Relaxed structures: Im-3m Mo(100) on P42/mnm MgF2(110)

2 cells of Mo(100) on 1 of MgF2(110), with [001] along [001]; the film is strained by +3.0% and −3.9% in the plane and +0.4% along its normal. The learned potential PET-MAD placed the film on the substrate, for up to three pairs of terminations. DFT then relaxed up to 6 Å on each side of the interface, with the rest of the substrate held and the rest of the film rigid, and the same atoms of each slab alone.

The interface (F24Mg12Mo16), relaxed in r2SCAN+rVV10:
52
Lattice="3.0267 0 0 0 6.4861 0 0 0 44.8" pbc="T T F"
F 3.024 0.006 6.544
Mg 1.512 0.001 7.694
F 1.515 2.018 7.742
F 1.515 4.469 7.731
Mg 0.002 3.244 7.949
F 3.025 6.482 9.1
F 0 3.248 9.857
Mg 0 0 11.073
F 1.514 1.288 11.106
F 1.514 5.201 11.111
Mg 1.513 3.245 11.154
F 0 3.243 12.404
F 0 0 13.088
Mg 1.513 0 14.367
F 1.513 1.963 14.367
Mg 0 3.243 14.367
F 1.513 4.523 14.367
F 0 0 15.647
F 0 3.243 16.331
Mg 0 0 17.61
F 1.513 1.28 17.61
Mg 1.513 3.243 17.61
F 1.513 5.206 17.61
F 0 3.243 18.89
F 0 0 19.574
Mg 1.515 0 20.866
F 1.509 1.962 20.857
Mg 3.022 3.243 20.857
F 1.509 4.524 20.858
F 0.003 6.485 22.158
F 3.008 3.242 22.824
F 1.526 1.272 24.128
Mg 1.482 3.242 24.113
F 1.526 5.212 24.125
Mg 0.02 6.485 24.14
F 2.983 3.244 25.369
Mo 2.742 3.255 27.535
Mo 2.437 0.011 27.563
Mo 1.09 1.657 28.96
Mo 1.087 4.861 28.96
Mo 2.6 0.017 30.601
Mo 2.609 3.26 30.599
Mo 1.091 1.638 32.128
Mo 1.091 4.88 32.127
Mo 2.605 0.016 33.726
Mo 2.605 3.259 33.726
Mo 1.093 1.639 35.268
Mo 1.093 4.882 35.268
Mo 2.608 0.016 36.931
Mo 2.608 3.259 36.931
Mo 1.099 1.64 38.303
Mo 1.099 4.883 38.303

The strained slab of Im-3m Mo(100) alone (Mo16), relaxed in r2SCAN+rVV10:
16
Lattice="3.0267 0 0 0 6.4861 0 0 0 24" pbc="T T F"
Mo 2.583 0.017 6.653
Mo 2.583 3.26 6.653
Mo 1.066 1.638 8.033
Mo 1.066 4.881 8.033
Mo 2.579 0.017 9.667
Mo 2.579 3.26 9.667
Mo 1.065 1.638 11.192
Mo 1.065 4.881 11.192
Mo 2.578 0.017 12.799
Mo 2.578 3.26 12.799
Mo 1.066 1.64 14.34
Mo 1.066 4.883 14.34
Mo 2.58 0.016 16.003
Mo 2.58 3.259 16.003
Mo 1.072 1.64 17.376
Mo 1.072 4.883 17.376
